Relaxed structures from a DFT study of As on O's site in ZnO (P63mc)

They can include metastable forms, forms that only their symmetry keeps from distorting, and reference structures, such as a clean host or a free molecule. Many lattices were held, and may come from another functional. Learned potentials proposed many of the starting structures, and made any amorphous part.

A supercell with the defect (1 As, 69 O and 70 Zn atoms, net moment 1 μB), relaxed in HSE06:
140
Lattice="0 11.2078 -5.2115 8.0885 -8.4059 -5.2115 -8.0885 -8.4059 -5.2115" pbc="T T T"
O 0.005 -9.363 -13.647
O -0.043 -3.699 -13.605
Zn 1.629 -4.67 -13.118
Zn -0.017 -7.498 -13.003
Zn -1.639 -4.685 -13.013
Zn -3.239 -1.875 -13.037
Zn -0.004 -1.824 -13.001
Zn 3.249 -1.799 -12.969
O -0.078 -12.913 -11.062
O -3.234 -7.458 -11.081
O 1.618 -4.674 -11.109
O -3.196 -1.933 -11.065
O -4.758 0.773 -11.078
O 1.623 -10.275 -11.038
O -1.643 -10.206 -11.048
O -0.003 -7.48 -11.034
O 3.236 -7.482 -11.03
O -1.615 -4.698 -11.044
O 0.007 -1.86 -11.034
O 3.241 -1.843 -11.004
O -1.618 0.941 -11.048
O 1.625 0.934 -11.048
O 4.878 0.957 -11.046
Zn 1.616 -6.525 -10.451
Zn 0.009 -3.749 -10.464
Zn 3.231 -3.744 -10.473
Zn 1.623 -12.153 -10.419
Zn -1.701 -12.045 -10.411
Zn 0.007 -9.347 -10.415
Zn -1.618 -6.557 -10.41
Zn -3.224 -3.778 -10.408
Zn -4.809 -1.058 -10.407
Zn -1.627 -0.932 -10.448
Zn 1.615 -0.924 -10.408
Zn 4.873 -0.912 -10.429
Zn -3.257 1.877 -10.44
Zn 0.003 1.868 -10.437
Zn 3.246 1.869 -10.435
Zn 6.518 1.887 -10.433
Zn -0.252 -14.705 -10.342
Zn -6.397 1.523 -10.346
O -4.866 -6.54 -8.519
O 1.608 -6.537 -8.467
O -0.007 -3.755 -8.482
O 3.229 -3.748 -8.483
O -1.636 -0.948 -8.475
O 4.865 -0.924 -8.458
O -3.249 1.867 -8.46
O -0.003 1.87 -8.453
O 3.236 1.872 -8.453
O 6.488 1.867 -8.455
O -1.611 4.674 -8.459
O 1.626 4.679 -8.472
O 4.851 4.666 -8.459
O -1.632 -12.121 -8.435
O 1.622 -12.136 -8.436
O -3.26 -9.325 -8.444
O -0.005 -9.345 -8.438
O 3.242 -9.344 -8.435
O -1.638 -6.55 -8.436
O 4.845 -6.544 -8.433
O -6.469 -3.759 -8.436
O -3.246 -3.76 -8.434
O 6.46 -3.725 -8.44
O -4.851 -0.964 -8.435
O 1.612 -0.936 -8.431
O -6.464 1.804 -8.394
O -4.775 4.721 -8.281
Zn -0.022 -1.89 -7.872
Zn 3.254 -1.883 -7.877
Zn -1.631 0.917 -7.872
Zn 0.013 3.752 -7.858
Zn -4.873 -10.284 -7.836
Zn 1.618 -10.265 -7.816
Zn -1.639 -10.249 -7.812
Zn 4.88 -10.242 -7.81
Zn -3.275 -7.46 -7.803
Zn -0.004 -7.471 -7.837
Zn 3.221 -7.47 -7.835
Zn -4.862 -4.704 -7.792
Zn -1.615 -4.679 -7.823
Zn 1.615 -4.669 -7.846
Zn 4.843 -4.67 -7.834
Zn -6.47 -1.892 -7.8
Zn -3.23 -1.892 -7.809
Zn 6.464 -1.867 -7.807
Zn -4.824 0.9 -7.784
Zn 1.618 0.938 -7.843
Zn 4.863 0.939 -7.846
Zn -3.18 3.705 -7.768
Zn 3.231 3.745 -7.839
Zn -1.613 6.536 -7.821
Zn 1.621 6.538 -7.818
As -6.468 -7.479 -5.897
O 0.026 -7.478 -5.858
O 3.209 -7.478 -5.857
O 1.613 -4.661 -5.867
O -0.034 -1.888 -5.899
O 3.263 -1.882 -5.901
O -1.649 0.921 -5.899
O 3.234 3.746 -5.864
O -0.002 3.772 -5.888
O -3.165 -7.454 -5.829
O 6.403 -7.445 -5.834
O -1.603 -4.661 -5.843
O 4.836 -4.659 -5.85
O -4.792 -4.599 -5.816
O -3.22 -1.833 -5.837
O 1.605 0.933 -5.849
O -3.221 3.709 -5.805
O -1.638 6.511 -5.848
O 1.621 6.506 -5.838
O -0.015 9.242 -5.838
Zn 1.613 -0.991 -5.365
Zn -0.055 1.899 -5.353
Zn 3.247 1.883 -5.287
Zn -1.553 -6.525 -5.222
Zn 1.619 -6.522 -5.234
Zn 4.785 -6.522 -5.221
Zn -3.179 -3.676 -5.197
Zn 0.01 -3.729 -5.214
Zn 3.22 -3.729 -5.226
Zn -4.853 -0.942 -5.201
Zn -1.597 -0.915 -5.213
Zn 4.82 -0.9 -5.212
Zn -3.236 1.846 -5.191
Zn 1.617 4.644 -5.201
Zn -1.62 4.659 -5.197
Zn -0.019 7.388 -5.198
Zn -4.608 -6.386 -5.008
O 1.616 -1.039 -3.404
O -0.091 1.924 -3.394
O 3.237 -3.754 -3.253
O -3.217 -3.706 -3.219
O 0.003 -3.747 -3.24
O -1.586 -0.916 -3.232
Zn 1.525 0.881 -3.037
Zn 0.024 -1.873 -2.606
Zn -1.603 0.954 -2.6
Zn -0.013 3.726 -2.61
